Relaxed surfaces of Sm2Ir2Ga (Immm)

Miller indices refer to the conventional cell with roughly a = 4.2 Å, b = 5.9 Å, c = 8.5 Å. A slab's termination, or an adsorbate's site, needn't be the most stable one. Unless it was free, the lattice is the bulk crystal's, which may come from another functional.

A (001) slab (4 Ga, 8 Ir and 8 Sm atoms), relaxed in r2SCAN:
20
Lattice="4.1571 0 0 0 5.8331 0 0 0 31.7675" pbc="T T F"
Sm 0 0 7.915
Ga 0 2.917 9.287
Ir 2.079 1.44 9.423
Ir 2.079 4.393 9.423
Sm 0 0 11.167
Sm 2.079 2.917 11.975
Ir 0 1.52 13.731
Ir 0 4.313 13.731
Ga 2.079 0 13.765
Sm 2.079 2.917 15.41
Sm 0 0 16.358
Ir 2.079 1.397 18.036
Ga 0 2.917 18.002
Ir 2.079 4.436 18.036
Sm 0 0 19.793
Sm 2.079 2.917 20.6
Ir 0 1.476 22.345
Ir 0 4.357 22.345
Ga 2.079 0 22.48
Sm 2.079 2.917 23.852

A (112) slab (6 Ga, 12 Ir and 12 Sm atoms), relaxed in r2SCAN:
30
Lattice="5.5977 0 0 -1.4956 7.005 0 0 0 30.0414" pbc="T T F"
Sm 3.606 3.346 8.062
Ir -0.697 5.939 8.16
Ga 0.818 1.436 8.353
Sm 2.163 6.586 8.639
Ir 0.777 3.861 9.039
Ir 2.51 1.741 10.295
Sm -0.482 6.066 10.835
Ga 2.383 4.229 10.965
Sm -0.407 2.41 11.275
Ir 2.327 6.714 11.651
Ir 3.837 4.494 13.063
Sm 2.542 1.82 13.402
Ga 3.845 6.984 13.718
Sm 1.086 5.17 13.989
Ir -0.267 2.462 14.317
Ir 1.325 0.307 15.724
Sm 4.073 4.605 16.053
Ga 1.315 2.791 16.324
Sm 4.113 0.949 16.64
Ir 1.322 5.281 16.978
Ir 2.833 3.061 18.391
Sm 1.464 0.359 18.766
Ga 2.776 5.546 19.077
Sm 0.044 3.709 19.206
Ir 4.146 1.029 19.747
Ir -1.215 5.914 21.003
Sm 2.996 3.189 21.402
Ga 0.239 1.333 21.688
Ir 0.259 3.836 21.882
Sm 1.554 6.429 21.979

A (101) slab (8 Ga, 16 Ir and 16 Sm atoms), relaxed in r2SCAN:
40
Lattice="5.5977 0 0 -0.4808 9.9576 0 0 0 30.4324" pbc="T T F"
Ga 3.262 5.399 7.932
Sm 3.211 2.097 8.5
Sm 0.465 7.035 8.508
Ir 4.873 4.54 9.609
Ir 3.263 7.237 9.611
Ir 0.69 2.389 9.75
Ir 1.93 9.526 9.74
Sm 4.723 9.749 10.628
Sm 2.145 4.704 10.809
Ga 4.927 6.41 11.391
Ga 2.344 1.452 11.463
Sm 2.034 8.103 12.202
Sm 5.088 3.083 12.264
Ir 3.903 0.583 13.33
Ir 4.85 8.18 13.304
Ir 2.301 3.174 13.412
Ir 0.816 5.573 13.374
Sm 1.104 0.672 14.496
Sm 3.654 5.652 14.455
Ga 3.885 2.319 15.24
Ga 0.794 7.371 15.193
Sm 3.575 9.018 15.936
Sm 1.025 4.038 15.978
Ir 2.378 6.517 17.02
Ir 5.427 1.511 17.129
Ir 3.863 4.117 17.059
Ir 0.776 9.107 17.102
Sm 2.645 1.588 18.23
Sm 5.188 6.607 18.169
Ga 5.349 3.28 19.042
Ga 2.335 8.238 18.969
Sm 2.534 4.986 19.623
Sm 5.073 9.899 19.805
Ir 2.749 0.164 20.692
Ir 3.989 7.301 20.683
Ir 1.415 2.453 20.821
Ir -0.194 5.15 20.824
Sm 4.214 2.655 21.924
Sm 1.468 7.593 21.933
Ga 1.417 4.292 22.501

A (103) slab (12 Ga, 24 Ir and 24 Sm atoms), relaxed in r2SCAN:
60
Lattice="5.8331 0 0 0 15.1514 0 0 0 29.6242" pbc="T T F"
Ga 2.917 12.777 7.993
Sm 0 1.723 8.599
Sm 2.917 9.36 8.651
Sm 0 11.97 9.083
Sm 2.917 4.471 9.181
Ir 1.446 6.969 9.189
Ir 4.387 6.969 9.189
Ir 1.433 14.44 9.151
Ir 4.401 14.44 9.151
Ga 2.917 1.147 9.914
Ga 0 8.801 10.026
Ir 1.396 2.776 11.059
Ir 4.437 2.776 11.059
Sm 0 5.43 11.061
Sm 2.917 13.042 11.142
Ir 1.568 10.372 11.198
Ir 4.265 10.372 11.198
Sm 2.917 7.586 11.513
Sm 0 0.106 11.554
Ga 2.917 4.407 12.404
Ga 0 11.993 12.45
Sm 2.917 1.252 13.404
Sm 0 8.793 13.379
Ir 1.41 6.075 13.703
Ir 4.423 6.075 13.703
Ir 1.506 13.686 13.697
Ir 4.327 13.686 13.697
Sm 0 3.452 13.792
Sm 2.917 11.019 13.85
Ga 0 0.284 14.788
Ga 2.917 7.785 14.836
Sm 2.917 4.617 15.832
Sm 0 12.202 15.774
Ir 1.506 1.995 15.922
Ir 4.327 1.995 15.922
Ir 1.411 9.534 15.927
Ir 4.423 9.534 15.927
Sm 0 6.817 16.22
Sm 2.917 14.427 16.246
Ga 0 3.662 17.221
Ga 2.917 11.227 17.174
Sm 0 0.483 18.111
Sm 2.917 7.964 18.07
Ir 1.349 12.848 18.426
Ir 4.484 12.848 18.426
Sm 0 10.179 18.482
Sm 2.917 2.639 18.564
Ir 1.52 5.293 18.565
Ir 4.313 5.293 18.565
Ga 2.917 14.419 19.598
Ga 0 6.922 19.71
Ir 1.47 1.1 20.435
Ir 4.363 1.1 20.435
Sm 0 3.598 20.444
Ir 1.484 8.781 20.473
Ir 4.349 8.781 20.473
Sm 2.917 11.25 20.541
Sm 2.917 6.346 21.025
Sm 0 13.86 20.973
Ga 0 10.444 21.631

A (112) slab with CO added as an adsorbate (1 C, 3 Ga, 6 Ir, 1 O and 6 Sm atoms), relaxed in RPBE with the first 8 atoms held:
17
Lattice="5.6787 0 0 -1.4932 7.0899 0 0 0 22.1343" pbc="T T F"
Sm 3.605 3.386 6.803
Ir -0.711 5.986 6.932
Ga 0.823 1.453 7.051
Sm 2.19 6.665 7.425
Ir 0.825 3.925 7.754
Ir 2.503 1.718 9.112
Sm -0.557 6.096 9.66
Ga 2.347 4.254 9.817
Sm -0.441 2.433 9.972
Ir 2.235 6.778 10.5
Ir 3.942 4.476 11.838
Sm 2.552 1.897 12.215
Ga 5.367 0.025 12.464
Sm 1.166 5.229 12.839
Ir -0.178 2.685 13.087
C 0.577 2.079 14.692
O 0.955 1.782 15.767

A (112) slab with CO added as an adsorbate (1 C, 3 Ga, 6 Ir, 1 O and 6 Sm atoms), relaxed in RPBE with the first 8 atoms held:
17
Lattice="5.6787 0 0 -1.4932 7.0899 0 0 0 22.1343" pbc="T T F"
Sm 3.605 3.386 6.803
Ir -0.711 5.986 6.932
Ga 0.823 1.453 7.051
Sm 2.19 6.665 7.425
Ir 0.825 3.925 7.754
Ir 2.503 1.718 9.112
Sm -0.557 6.096 9.66
Ga 2.347 4.254 9.817
Sm -0.449 2.423 9.976
Ir 2.22 6.728 10.471
Sm 2.489 1.897 12.131
Ir 3.802 4.69 12.059
Ga 5.343 0.052 12.529
Ir -0.384 2.493 12.804
Sm 1.209 5.347 12.973
C 4.737 4.159 13.738
O -0.42 4.703 14.742

A (112) slab (3 Ga, 6 Ir and 6 Sm atoms), relaxed in RPBE with the first 8 atoms held:
15
Lattice="5.6787 0 0 -1.4932 7.0899 0 0 0 22.1343" pbc="T T F"
Sm 3.605 3.386 6.803
Ir -0.711 5.986 6.932
Ga 0.823 1.453 7.051
Sm 2.19 6.665 7.425
Ir 0.825 3.925 7.754
Ir 2.503 1.718 9.112
Sm -0.557 6.096 9.66
Ga 2.347 4.254 9.817
Sm -0.425 2.409 9.976
Ir 2.185 6.788 10.525
Ir 3.874 4.582 11.876
Sm 2.511 1.847 12.222
Ga 3.879 7.049 12.586
Ir -0.269 2.515 12.705
Sm 1.085 5.122 12.828
